Relaxed structures from a DFT study of N on O's site next to N on O's site in ZnO (P63mc)

They can include metastable forms and reference structures, such as a clean host or a free molecule. Learned potentials proposed many of the starting structures, and made any amorphous part.

A periodic cell (N2O148Zn150, charge +2), relaxed in r2SCAN:
300
Lattice="16.1778 0 0 -8.0889 14.0103 0 0 0 15.6339" pbc="T T T"
Zn 9.704 1.866 -0.001
Zn 12.835 1.866 0.002
Zn -1.662 4.748 0
Zn 1.614 4.685 0.02
Zn -3.245 7.482 0
Zn 6.48 7.477 -0.001
Zn -4.832 10.23 0.001
Zn 8.064 10.21 0.004
Zn -3.251 13.057 0.029
Zn 6.477 13.055 0.03
Zn -0.499 2.13 0.231
Zn 3.706 2.131 0.177
Zn -6.486 12.569 0.599
O 3.205 1.818 1.996
O 6.448 1.853 1.97
O 9.705 1.861 1.974
O 12.958 1.855 1.976
O -1.6 4.645 1.975
O 1.617 4.647 1.989
O 4.83 4.639 1.969
O 8.084 4.661 1.968
O 11.329 4.662 1.972
O -3.24 7.474 1.976
O -0.003 7.462 1.97
O 3.237 7.461 1.968
O 6.473 7.469 1.975
O 9.706 7.465 1.974
O -4.871 10.305 1.987
O -1.625 10.268 1.972
O 1.617 10.269 1.974
O 4.859 10.268 1.973
O 8.102 10.3 1.99
O -3.285 13.062 2.007
O -0.014 13.069 1.972
O 3.247 13.07 1.974
O 6.516 13.064 2.009
O 0.007 1.835 2.05
Zn 1.611 0.792 2.592
Zn 8.09 0.923 2.607
Zn 11.317 0.924 2.612
Zn 6.473 3.73 2.604
Zn 9.706 3.732 2.605
Zn 12.938 3.732 2.612
Zn -1.621 6.536 2.606
Zn 1.618 6.542 2.602
Zn 4.853 6.531 2.602
Zn 8.089 6.528 2.608
Zn 11.324 6.53 2.609
Zn -3.24 9.343 2.609
Zn -0.002 9.335 2.602
Zn 3.235 9.334 2.602
Zn 6.471 9.338 2.61
Zn 9.707 9.318 2.615
Zn -1.626 12.129 2.605
Zn 1.616 12.138 2.6
Zn 4.858 12.127 2.608
Zn -4.93 12.172 2.628
Zn 8.153 12.165 2.636
Zn 4.874 0.902 2.668
Zn 14.52 0.897 2.689
Zn 3.219 3.733 2.662
Zn 0.011 3.752 2.68
O 1.617 0.896 4.549
O 4.845 0.929 4.619
O 8.086 0.927 4.577
O 11.329 0.928 4.582
O 14.564 0.926 4.637
O 0.003 3.718 4.63
O 3.231 3.713 4.615
O 6.471 3.729 4.573
O 9.707 3.73 4.577
O 12.944 3.728 4.582
O -1.618 6.529 4.577
O 1.618 6.532 4.575
O 4.853 6.529 4.573
O 8.089 6.533 4.58
O 11.325 6.534 4.582
O -3.239 9.34 4.579
O -0.002 9.335 4.576
O 3.237 9.335 4.576
O 6.474 9.339 4.58
O 9.707 9.333 4.583
O -4.879 12.147 4.577
O -1.622 12.135 4.576
O 1.618 12.14 4.575
O 4.858 12.135 4.58
O 8.11 12.146 4.583
Zn 0.015 1.849 5.248
Zn 3.22 1.847 5.246
Zn 6.483 1.87 5.218
Zn 9.706 1.863 5.209
Zn 12.928 1.871 5.233
Zn -1.631 4.671 5.225
Zn 1.62 4.683 5.229
Zn 4.865 4.669 5.211
Zn 8.092 4.666 5.209
Zn 11.322 4.666 5.212
Zn -3.235 7.469 5.211
Zn -0.001 7.47 5.209
Zn 3.237 7.47 5.207
Zn 6.471 7.467 5.208
Zn 9.707 7.462 5.218
Zn -4.855 10.261 5.212
Zn -1.615 10.266 5.214
Zn 1.618 10.27 5.203
Zn 4.85 10.266 5.215
Zn 8.091 10.258 5.214
Zn -3.232 13.054 5.212
Zn 0.001 13.067 5.209
Zn 3.235 13.067 5.211
Zn 6.465 13.052 5.227
Zn -6.472 13.069 5.287
O 0.017 1.854 7.232
O 3.225 1.855 7.229
O 6.481 1.87 7.188
O 9.71 1.865 7.184
O 12.941 1.869 7.203
O -1.625 4.671 7.196
O 1.617 4.679 7.195
O 4.867 4.674 7.182
O 8.093 4.669 7.184
O 11.326 4.668 7.187
O -3.236 7.473 7.186
O -0.001 7.47 7.183
O 3.238 7.47 7.182
O 6.476 7.474 7.184
O 9.709 7.474 7.192
O -4.856 10.269 7.184
O -1.621 10.271 7.188
O 1.619 10.271 7.18
O 4.859 10.272 7.189
O 8.095 10.27 7.186
O -3.233 13.06 7.18
O -0.001 13.071 7.184
O 3.24 13.071 7.187
O 6.472 13.064 7.194
O -6.469 13.083 7.251
Zn 4.88 0.914 7.789
Zn 8.099 0.927 7.813
Zn 11.32 0.926 7.817
Zn 14.545 0.918 7.809
Zn 6.481 3.738 7.818
Zn 9.709 3.734 7.811
Zn 12.936 3.738 7.827
Zn -0.004 3.752 7.802
Zn 3.244 3.759 7.786
Zn -1.619 6.545 7.816
Zn 4.858 6.545 7.811
Zn 8.091 6.536 7.812
Zn 11.325 6.536 7.814
Zn 1.619 6.552 7.819
Zn -3.235 9.337 7.82
Zn 0.002 9.34 7.809
Zn 3.236 9.34 7.809
Zn 6.474 9.337 7.819
Zn 9.709 9.335 7.831
Zn -4.832 12.121 7.821
Zn -1.61 12.134 7.823
Zn 1.619 12.137 7.81
Zn 4.848 12.134 7.828
Zn 8.073 12.121 7.825
Zn 1.62 0.933 7.897
O 4.902 0.905 9.77
O 8.103 0.925 9.79
O 11.323 0.926 9.795
O 14.537 0.912 9.794
O 6.475 3.735 9.796
O 9.71 3.737 9.79
O 12.946 3.735 9.805
O -0.002 3.77 9.786
O 3.246 3.788 9.766
O -1.618 6.549 9.795
O 1.619 6.55 9.796
O 8.094 6.539 9.791
O 11.325 6.538 9.793
O 4.86 6.555 9.789
O -3.237 9.344 9.799
O 0.001 9.344 9.787
O 3.239 9.345 9.787
O 6.478 9.346 9.798
O 9.71 9.35 9.812
O -4.826 12.124 9.796
O -1.617 12.141 9.801
O 1.621 12.14 9.788
O 4.86 12.143 9.806
O 8.069 12.125 9.8
O 1.627 0.941 9.932
Zn -0.087 1.921 10.347
Zn 3.351 1.933 10.292
Zn 6.504 1.869 10.414
Zn 9.712 1.87 10.411
Zn 12.923 1.868 10.422
Zn -1.631 4.693 10.424
Zn 1.621 4.69 10.417
Zn 4.877 4.698 10.416
Zn 8.098 4.673 10.417
Zn 11.322 4.673 10.42
Zn -3.24 7.475 10.415
Zn 0.001 7.482 10.416
Zn 3.239 7.482 10.414
Zn 6.481 7.477 10.413
Zn 9.709 7.472 10.418
Zn -1.613 10.271 10.419
Zn 1.62 10.273 10.412
Zn 4.852 10.271 10.419
Zn -6.467 12.978 10.362
Zn -3.224 13.064 10.448
Zn 0.007 13.069 10.416
Zn 3.234 13.068 10.419
Zn -4.844 10.261 10.453
Zn 8.086 10.261 10.453
Zn 6.466 13.063 10.455
Zn 1.665 0.976 12.307
O 3.325 1.924 12.297
O -0.018 1.889 12.373
O 6.49 1.871 12.397
O 9.715 1.871 12.39
O 12.947 1.867 12.405
O -1.619 4.677 12.409
O 1.62 4.665 12.405
O 4.873 4.69 12.398
O 8.097 4.674 12.398
O 11.328 4.671 12.401
O -3.241 7.481 12.396
O 0.003 7.475 12.397
O 3.235 7.475 12.395
O 6.485 7.485 12.393
O 9.711 7.479 12.4
O -4.857 10.3 12.438
O -1.618 10.279 12.4
O 1.619 10.274 12.39
O 4.856 10.279 12.4
O 8.1 10.301 12.436
O -6.464 13.072 12.377
O -3.266 13.074 12.437
O -0.005 13.067 12.398
O 3.245 13.067 12.401
O 6.506 13.072 12.443
Zn 4.881 0.938 13.004
Zn 8.109 0.924 13.006
Zn 11.321 0.925 13.007
Zn 14.555 0.933 13.02
Zn 6.484 3.741 13.016
Zn 9.711 3.735 13.018
Zn 12.939 3.738 13.022
Zn -0.004 3.755 13.019
Zn 3.256 3.766 12.995
Zn 1.62 6.548 13.019
Zn 8.094 6.541 13.018
Zn 11.326 6.539 13.02
Zn -1.621 6.557 13.01
Zn 4.864 6.564 13.007
Zn -3.231 9.345 13.017
Zn 0.003 9.345 13.017
Zn 3.234 9.346 13.016
Zn 6.472 9.348 13.016
Zn 9.709 9.335 13.035
Zn -1.621 12.141 13.03
Zn 1.62 12.137 13.019
Zn 4.86 12.14 13.032
Zn -4.878 12.152 13.1
Zn 8.123 12.155 13.097
N 1.983 1.033 14.636
O 4.912 0.919 15.001
O 8.116 0.907 14.987
O 11.292 0.907 14.988
O 14.49 0.922 15.013
O 6.463 3.728 15.006
O 9.707 3.729 15.001
O 12.95 3.729 15.012
O -0.018 3.754 15.016
O 3.251 3.775 14.995
O 1.615 6.528 15.002
O 8.086 6.535 15
O 11.329 6.535 15.001
O -1.621 6.572 14.992
O 4.855 6.572 14.99
O -3.229 9.345 15
O 0.001 9.344 14.997
O 3.231 9.343 14.996
O 6.458 9.338 14.999
O 9.708 9.333 15.021
O -1.645 12.146 15.014
O 1.615 12.133 14.999
O 4.873 12.143 15.015
O 8.149 12.136 15.099
O -4.936 12.165 15.103
N 1.17 0.67 15.292
Zn 6.568 1.864 15.631
Zn 4.9 4.749 15.629
Zn 8.097 4.671 15.625
Zn 11.317 4.672 15.629
Zn 0.007 7.486 15.628
Zn 3.226 7.484 15.626
Zn 9.708 7.453 15.632
Zn -1.607 10.272 15.631
Zn 1.617 10.27 15.632
Zn 4.84 10.269 15.632
Zn -0.001 13.054 15.628
Zn 3.232 13.054 15.63

A periodic cell (N2O148Zn150, charge -1, net moment 1 μB), relaxed in r2SCAN:
300
Lattice="16.1778 0 0 -8.0889 14.0103 0 0 0 15.6339" pbc="T T T"
Zn 0 1.869 0.004
Zn 3.235 1.869 0.002
Zn 6.471 1.869 0.001
Zn 9.707 1.868 0
Zn 12.941 1.868 0.002
Zn 8.088 4.672 0
Zn 11.324 4.671 0.002
Zn 9.705 7.472 0.002
Zn -4.854 10.275 0.004
Zn -6.473 13.076 0.007
Zn -3.236 13.076 0.002
O 3.231 7.462 1.938
O 1.606 10.277 1.938
O 4.846 10.271 1.93
O -0.006 1.863 1.982
O 3.231 1.865 1.98
O 6.468 1.867 1.979
O 9.706 1.867 1.979
O 12.939 1.866 1.98
O -1.622 4.669 1.977
O 1.613 4.664 1.965
O 4.85 4.668 1.969
O 8.087 4.671 1.979
O 11.322 4.67 1.98
O -3.239 7.471 1.977
O -0.006 7.47 1.953
O 6.468 7.473 1.961
O 9.702 7.472 1.98
O -4.862 10.273 1.982
O -1.627 10.275 1.965
O 8.08 10.272 1.974
O -6.479 13.073 1.985
O -3.241 13.075 1.98
O -0.004 13.077 1.969
O 3.234 13.074 1.961
O 6.464 13.071 1.974
Zn 1.612 0.931 2.611
Zn 4.851 0.933 2.608
Zn 8.088 0.931 2.605
Zn 11.323 0.924 2.607
Zn 14.553 0.924 2.61
Zn -0.003 3.734 2.604
Zn 3.232 3.738 2.601
Zn 6.467 3.738 2.604
Zn 9.703 3.735 2.608
Zn 12.94 3.733 2.608
Zn -1.617 6.539 2.601
Zn 1.614 6.538 2.581
Zn 4.849 6.542 2.59
Zn 8.078 6.543 2.607
Zn 11.32 6.539 2.608
Zn -3.24 9.34 2.604
Zn -0.002 9.339 2.581
Zn 3.23 9.338 2.553
Zn 6.45 9.344 2.598
Zn 9.693 9.341 2.61
Zn -4.859 12.141 2.611
Zn -1.619 12.14 2.601
Zn 1.619 12.138 2.59
Zn 4.845 12.124 2.598
Zn 8.077 12.136 2.613
O 3.202 9.322 4.512
O 1.612 0.928 4.587
O 4.849 0.932 4.584
O 8.085 0.933 4.581
O 11.321 0.924 4.582
O 14.55 0.918 4.586
O -0.008 3.727 4.581
O 3.231 3.733 4.578
O 6.467 3.735 4.581
O 9.702 3.734 4.585
O 12.937 3.732 4.585
O -1.626 6.535 4.578
O 1.6 6.525 4.554
O 4.853 6.537 4.563
O 8.078 6.541 4.582
O 11.317 6.538 4.585
O -3.249 9.34 4.581
O -0.021 9.332 4.554
O 6.438 9.344 4.566
O 9.687 9.341 4.586
O -4.862 12.141 4.587
O -1.623 12.141 4.577
O 1.615 12.144 4.563
O 4.84 12.113 4.566
O 8.074 12.135 4.589
Zn -0.013 1.857 5.213
Zn 3.229 1.867 5.212
Zn 6.469 1.868 5.212
Zn 9.707 1.862 5.212
Zn 12.936 1.86 5.215
Zn -1.621 4.668 5.21
Zn 1.611 4.668 5.206
Zn 4.848 4.677 5.207
Zn 8.083 4.675 5.212
Zn 11.32 4.668 5.213
Zn -3.24 7.472 5.21
Zn -0.002 7.472 5.203
Zn 3.223 7.47 5.178
Zn 6.457 7.487 5.225
Zn 9.695 7.473 5.215
Zn -4.87 10.27 5.213
Zn -1.623 10.271 5.206
Zn 1.609 10.265 5.178
Zn 8.051 10.262 5.225
Zn -6.488 13.067 5.216
Zn -3.241 13.073 5.211
Zn 0.003 13.07 5.207
Zn 3.241 13.058 5.225
Zn 6.44 13.051 5.225
Zn 4.789 10.238 5.275
O 3.21 7.436 7.136
O 1.573 10.272 7.136
O -0.004 1.867 7.189
O 3.231 1.865 7.188
O 6.468 1.867 7.188
O 9.703 1.874 7.188
O 12.94 1.877 7.191
O -1.62 4.671 7.188
O 1.61 4.659 7.181
O 4.851 4.668 7.181
O 8.091 4.665 7.188
O 11.324 4.671 7.191
O -3.236 7.471 7.188
O -0.007 7.469 7.179
O 6.488 7.456 7.193
O 9.713 7.467 7.191
O -4.857 10.272 7.189
O -1.631 10.274 7.181
N 4.83 10.262 7.222
O 8.095 10.261 7.197
O -6.481 13.071 7.193
O -3.242 13.075 7.188
O -0.004 13.076 7.181
O 3.229 13.1 7.193
O 6.462 13.09 7.197
Zn 1.611 0.929 7.815
Zn 4.851 0.933 7.814
Zn 8.09 0.929 7.813
Zn 11.323 0.937 7.822
Zn 14.552 0.932 7.822
Zn -0.003 3.733 7.816
Zn 3.235 3.739 7.81
Zn 6.467 3.74 7.813
Zn 9.706 3.736 7.819
Zn 12.942 3.739 7.821
Zn -1.617 6.54 7.817
Zn 1.615 6.534 7.814
Zn 8.09 6.536 7.822
Zn 11.326 6.538 7.821
Zn 4.843 6.558 7.798
Zn -3.24 9.34 7.816
Zn -0.006 9.341 7.814
Zn 3.226 9.335 7.811
Zn 9.7 9.336 7.822
Zn 6.417 9.363 7.835
Zn -4.862 12.14 7.815
Zn -1.616 12.141 7.81
Zn 1.63 12.124 7.798
Zn 4.845 12.085 7.835
Zn 8.065 12.13 7.815
O 1.62 0.937 9.795
O 4.853 0.934 9.793
O 8.085 0.946 9.791
O 11.325 0.951 9.801
O 14.569 0.954 9.8
O 0.003 3.739 9.794
O 3.237 3.726 9.789
O 6.479 3.728 9.791
O 9.711 3.74 9.797
O 12.947 3.744 9.799
O -1.607 6.545 9.795
O 1.625 6.522 9.789
O 4.878 6.501 9.778
O 8.103 6.531 9.801
O 11.333 6.54 9.799
O -3.232 9.342 9.794
O 6.522 9.338 9.829
O 9.728 9.34 9.8
O -0.011 9.356 9.789
N 3.257 9.354 9.753
O -4.851 12.144 9.795
O -1.626 12.15 9.789
O 1.598 12.183 9.778
O 4.876 12.189 9.829
O 8.103 12.151 9.797
Zn 0.007 1.876 10.425
Zn 3.236 1.866 10.422
Zn 6.469 1.868 10.422
Zn 9.705 1.87 10.421
Zn 12.945 1.872 10.423
Zn -1.61 4.679 10.42
Zn 1.626 4.671 10.418
Zn 4.856 4.659 10.415
Zn 8.089 4.669 10.421
Zn 11.327 4.673 10.424
Zn -3.225 7.476 10.42
Zn 0.027 7.489 10.402
Zn 3.272 7.519 10.351
Zn 6.47 7.475 10.406
Zn 9.711 7.475 10.423
Zn -4.844 10.278 10.425
Zn -1.614 10.282 10.418
Zn 1.676 10.283 10.351
Zn 4.835 10.264 10.391
Zn 8.109 10.283 10.426
Zn -6.466 13.08 10.423
Zn -3.238 13.079 10.422
Zn -0.009 13.086 10.415
Zn 3.237 13.075 10.406
Zn 6.488 13.091 10.426
O 0.007 1.875 12.405
O 3.237 1.867 12.402
O 6.47 1.868 12.402
O 9.705 1.873 12.402
O 12.946 1.876 12.405
O -1.615 4.673 12.4
O 1.621 4.666 12.398
O 4.857 4.662 12.397
O 8.092 4.668 12.402
O 11.327 4.672 12.404
O -3.232 7.474 12.4
O 0.003 7.475 12.387
O 3.244 7.465 12.365
O 6.48 7.466 12.395
O 9.714 7.473 12.404
O -4.845 10.278 12.405
O -1.62 10.28 12.398
O 1.615 10.286 12.365
O 4.883 10.292 12.407
O 8.113 10.283 12.41
O -6.463 13.082 12.404
O -3.236 13.08 12.402
O -0.006 13.084 12.397
O 3.234 13.089 12.395
O 6.49 13.094 12.41
Zn 1.619 0.936 13.032
Zn 4.854 0.935 13.029
Zn 8.09 0.937 13.027
Zn 11.326 0.938 13.022
Zn 14.564 0.945 13.032
Zn 0.003 3.742 13.027
Zn 3.238 3.737 13.024
Zn 6.474 3.737 13.027
Zn 9.709 3.738 13.03
Zn 12.946 3.741 13.029
Zn -1.609 6.544 13.018
Zn 1.631 6.546 12.995
Zn 4.854 6.541 13
Zn 8.093 6.539 13.022
Zn 11.33 6.54 13.029
Zn -3.229 9.341 13.027
Zn 0.013 9.348 12.995
Zn 3.248 9.348 12.96
Zn 6.485 9.341 13.001
Zn 9.717 9.34 13.032
Zn -4.851 12.144 13.032
Zn -1.616 12.145 13.024
Zn 1.62 12.143 13
Zn 8.095 12.147 13.032
Zn 4.86 12.155 13.001
O 1.617 0.934 15.011
O 4.852 0.934 15.009
O 8.088 0.937 15.006
O 11.324 0.94 15.003
O 14.56 0.939 15.011
O -0.002 3.736 15.006
O 3.236 3.734 15.003
O 6.473 3.735 15.006
O 9.707 3.737 15.009
O 12.942 3.738 15.009
O -1.62 6.538 14.998
O 1.616 6.536 14.98
O 4.857 6.535 14.985
O 8.093 6.536 15.003
O 11.325 6.538 15.009
O -3.238 9.34 15.006
O -0.004 9.341 14.98
O 3.233 9.34 14.958
O 6.479 9.337 14.989
O 9.71 9.339 15.011
O -4.854 12.143 15.011
O -1.62 12.145 15.003
O 1.616 12.148 14.985
O 8.091 12.144 15.011
O 4.854 12.152 14.989
Zn -1.618 4.673 15.632
Zn 1.618 4.675 15.621
Zn 4.853 4.674 15.624
Zn -3.234 7.472 15.632
Zn 0.003 7.475 15.609
Zn 3.237 7.477 15.593
Zn 6.47 7.474 15.617
Zn -1.614 10.274 15.621
Zn 1.622 10.274 15.593
Zn 4.852 10.275 15.584
Zn 8.085 10.273 15.63
Zn 0.003 13.075 15.625
Zn 3.236 13.075 15.617
Zn 6.468 13.076 15.63

A periodic cell (N2O148Zn150, charge -2), relaxed in r2SCAN:
300
Lattice="16.1778 0 0 -8.0889 14.0103 0 0 0 15.6339" pbc="T T T"
Zn 6.476 1.872 0.003
Zn 9.704 1.87 0.007
Zn 12.925 1.877 0.007
Zn -1.633 4.674 0.006
Zn 4.859 4.67 -0.001
Zn 8.089 4.668 0.007
Zn 11.316 4.666 0.009
Zn -3.241 7.458 0.006
Zn 6.476 7.478 0
Zn 9.704 7.454 0.007
Zn 0.002 13.083 -0.001
Zn 3.242 13.08 0
O -0.042 1.897 2.007
O 3.262 1.893 1.993
O 6.492 1.881 1.987
O 9.707 1.871 1.988
O 12.921 1.874 1.989
O -1.633 4.68 1.988
O 1.615 4.681 1.973
O 4.863 4.686 1.983
O 8.091 4.67 1.988
O 11.318 4.667 1.989
O -3.235 7.455 1.988
O 0 7.473 1.979
O 3.236 7.477 1.98
O 6.47 7.471 1.983
O 9.7 7.452 1.989
O -4.85 10.225 2.007
O -1.61 10.268 1.973
O 1.621 10.274 1.98
O 4.848 10.272 1.978
O 8.081 10.26 1.975
O -6.488 13.068 2.023
O -3.202 13.088 1.993
O 0.018 13.079 1.983
O 3.233 13.078 1.983
O 6.454 13.078 1.975
Zn 1.613 0.943 2.511
Zn -4.849 12.135 2.511
Zn 4.856 0.937 2.577
Zn 8.089 0.931 2.607
Zn 11.318 0.93 2.612
Zn 14.551 0.934 2.592
Zn -0.003 3.748 2.595
Zn 3.236 3.743 2.584
Zn 6.468 3.739 2.607
Zn 9.703 3.735 2.615
Zn 12.939 3.737 2.611
Zn -1.614 6.542 2.61
Zn 1.618 6.539 2.598
Zn 4.852 6.545 2.608
Zn 8.082 6.536 2.612
Zn 11.323 6.537 2.611
Zn -3.228 9.333 2.595
Zn 0 9.341 2.598
Zn 3.236 9.342 2.605
Zn 6.469 9.342 2.598
Zn 9.701 9.334 2.592
Zn -1.613 12.141 2.584
Zn 1.622 12.139 2.608
Zn 4.853 12.142 2.598
Zn 8.087 12.142 2.571
O 1.614 0.948 4.538
O -4.844 12.133 4.538
O 4.865 0.941 4.573
O 8.095 0.934 4.589
O 11.318 0.932 4.593
O 14.543 0.933 4.581
O 6.473 3.742 4.589
O 9.704 3.736 4.596
O 12.936 3.739 4.592
O -0.004 3.753 4.583
O 3.237 3.755 4.574
O -1.615 6.541 4.591
O 1.618 6.547 4.581
O 4.852 6.544 4.589
O 8.083 6.535 4.593
O 11.323 6.533 4.592
O -3.224 9.329 4.583
O 0.007 9.338 4.581
O 3.234 9.341 4.588
O 6.461 9.335 4.581
O 9.697 9.328 4.581
O -1.601 12.135 4.574
O 1.622 12.139 4.589
O 4.844 12.138 4.581
O 8.071 12.133 4.569
Zn -6.466 13.08 5.12
Zn 0.002 1.868 5.162
Zn 3.23 1.869 5.155
Zn 6.471 1.869 5.202
Zn 9.705 1.868 5.222
Zn 12.939 1.869 5.211
Zn -1.62 4.672 5.212
Zn 1.618 4.674 5.199
Zn 4.852 4.673 5.208
Zn 8.087 4.67 5.221
Zn 11.322 4.67 5.221
Zn -3.236 7.471 5.212
Zn 0.001 7.474 5.214
Zn 3.234 7.474 5.215
Zn 6.469 7.475 5.217
Zn 9.704 7.47 5.211
Zn -4.854 10.277 5.162
Zn -1.615 10.274 5.199
Zn 1.617 10.273 5.215
Zn 4.853 10.275 5.213
Zn 8.086 10.275 5.192
Zn -3.238 13.072 5.154
Zn 0.001 13.075 5.208
Zn 3.236 13.075 5.217
Zn 6.469 13.075 5.192
O -0.009 1.874 7.149
O 3.238 1.876 7.142
O -4.854 10.265 7.149
O -6.475 13.075 7.117
O -3.228 13.076 7.142
O 6.478 1.873 7.18
O 9.706 1.868 7.199
O 12.934 1.871 7.189
O -1.624 4.674 7.19
O 1.617 4.677 7.179
O 4.856 4.675 7.187
O 8.088 4.671 7.199
O 11.321 4.669 7.199
O -3.236 7.467 7.19
O 0.001 7.473 7.194
O 3.234 7.474 7.195
O 6.469 7.473 7.196
O 9.704 7.465 7.189
O -1.613 10.272 7.179
O 1.618 10.273 7.195
O 4.851 10.274 7.193
O 8.083 10.269 7.171
O 0.005 13.077 7.187
O 3.235 13.075 7.196
O 6.463 13.076 7.171
Zn 1.618 0.931 7.749
Zn -4.857 12.146 7.749
Zn 4.846 0.931 7.774
Zn 8.083 0.932 7.822
Zn 11.325 0.933 7.826
Zn 14.564 0.934 7.794
Zn 0.001 3.732 7.797
Zn 3.233 3.73 7.798
Zn 6.466 3.733 7.822
Zn 9.704 3.736 7.828
Zn 12.943 3.736 7.824
Zn -1.618 6.539 7.824
Zn 1.617 6.535 7.825
Zn 4.852 6.537 7.825
Zn 8.087 6.54 7.826
Zn 11.323 6.54 7.823
Zn -3.239 9.345 7.798
Zn -0.004 9.342 7.825
Zn 3.236 9.341 7.826
Zn 6.474 9.345 7.822
Zn 9.708 9.345 7.794
Zn -1.625 12.144 7.798
Zn 1.616 12.143 7.825
Zn 4.858 12.144 7.822
Zn 8.096 12.148 7.775
O 1.617 0.939 9.717
O 4.853 0.935 9.745
O -4.85 12.141 9.717
O 8.083 12.14 9.746
O 8.085 0.933 9.797
O 11.323 0.934 9.801
O 14.556 0.931 9.766
O 0 3.741 9.77
O 3.233 3.74 9.771
O 6.467 3.734 9.797
O 9.705 3.736 9.804
O 12.941 3.736 9.799
O -1.619 6.538 9.799
O 1.617 6.537 9.8
O 4.853 6.538 9.801
O 8.088 6.538 9.801
O 11.323 6.539 9.798
O -3.232 9.339 9.77
O -0.002 9.341 9.8
O 3.236 9.341 9.803
O 6.472 9.343 9.797
O 9.701 9.34 9.766
O -1.617 12.139 9.771
O 1.617 12.143 9.801
O 4.855 12.144 9.797
Zn 0.013 1.859 10.392
Zn 3.227 1.855 10.394
Zn 6.45 1.857 10.425
Zn 9.701 1.864 10.431
Zn 12.953 1.862 10.427
Zn -1.61 4.665 10.428
Zn 1.617 4.658 10.427
Zn 4.842 4.662 10.428
Zn 8.082 4.669 10.431
Zn 11.326 4.672 10.431
Zn -3.237 7.483 10.427
Zn -0.002 7.472 10.433
Zn 3.234 7.47 10.434
Zn 6.471 7.477 10.432
Zn 9.707 7.486 10.427
Zn -4.856 10.291 10.392
Zn -1.629 10.281 10.427
Zn 1.614 10.275 10.434
Zn 4.858 10.278 10.433
Zn 8.099 10.29 10.421
Zn -6.462 13.082 10.37
Zn -3.252 13.077 10.394
Zn -0.014 13.072 10.428
Zn 3.239 13.075 10.432
Zn 6.489 13.079 10.421
O -0.012 1.875 12.339
O 3.243 1.867 12.343
O -4.854 10.262 12.34
O -6.469 13.078 12.302
O -3.233 13.084 12.343
O 6.463 1.864 12.395
O 9.703 1.865 12.405
O 12.942 1.866 12.399
O -1.617 4.67 12.399
O 1.617 4.664 12.399
O 4.847 4.67 12.4
O 8.084 4.67 12.405
O 11.322 4.67 12.406
O -3.236 7.474 12.399
O 0.001 7.474 12.408
O 3.233 7.473 12.408
O 6.468 7.477 12.406
O 9.704 7.474 12.399
O -1.624 10.278 12.399
O 1.616 10.273 12.408
O 4.855 10.276 12.407
O 8.096 10.282 12.39
O -0.004 13.072 12.4
O 3.238 13.073 12.406
O 6.48 13.08 12.39
Zn 4.82 0.916 13.044
Zn 8.073 0.931 13.031
Zn 11.328 0.934 13.032
Zn 14.589 0.941 13.037
Zn 0.004 3.704 13.039
Zn 3.229 3.697 13.039
Zn 6.46 3.726 13.031
Zn 9.703 3.735 13.032
Zn 12.948 3.733 13.03
Zn -1.622 6.537 13.033
Zn 1.615 6.524 13.038
Zn 4.852 6.532 13.035
Zn 8.09 6.543 13.032
Zn 11.324 6.546 13.03
Zn -0.014 9.346 13.037
Zn 3.238 9.342 13.037
Zn -3.262 9.361 13.039
Zn 6.489 9.354 13.035
Zn 9.727 9.363 13.037
Zn 1.612 12.146 13.035
Zn -1.656 12.157 13.039
Zn 4.874 12.152 13.035
Zn 8.139 12.172 13.04
Zn 1.616 0.912 13.103
Zn -4.874 12.153 13.103
O 8.102 0.94 15.007
O 11.31 0.936 15.009
N 1.582 0.954 15.014
O 4.898 0.961 15.008
O 14.506 0.953 15.005
O 6.483 3.746 15.007
O 9.703 3.735 15.01
O 12.925 3.743 15.008
O -0.035 3.775 15.006
O 3.259 3.763 15.007
O -1.62 6.538 15.008
O 1.617 6.536 15.013
O 4.858 6.548 15.011
O 8.082 6.526 15.009
O 11.32 6.521 15.008
O -3.221 9.292 15.006
O -0.003 9.342 15.013
O 3.237 9.342 15.014
O 6.472 9.336 15.01
O 9.695 9.286 15.005
N -4.855 12.103 15.014
O 1.628 12.143 15.011
O 4.849 12.147 15.01
O 8.047 12.119 14.997
O -1.583 12.151 15.007
Zn 0.03 1.848 15.616
Zn 3.179 1.816 15.595
Zn 1.616 4.638 15.616
Zn -0.004 7.471 15.628
Zn 3.234 7.468 15.631
Zn -4.856 10.311 15.616
Zn -1.648 10.29 15.616
Zn 1.612 10.276 15.631
Zn 4.865 10.282 15.627
Zn 8.119 10.285 15.617
Zn -6.396 13.121 15.571
Zn -3.309 13.055 15.595
Zn 6.494 13.098 15.617
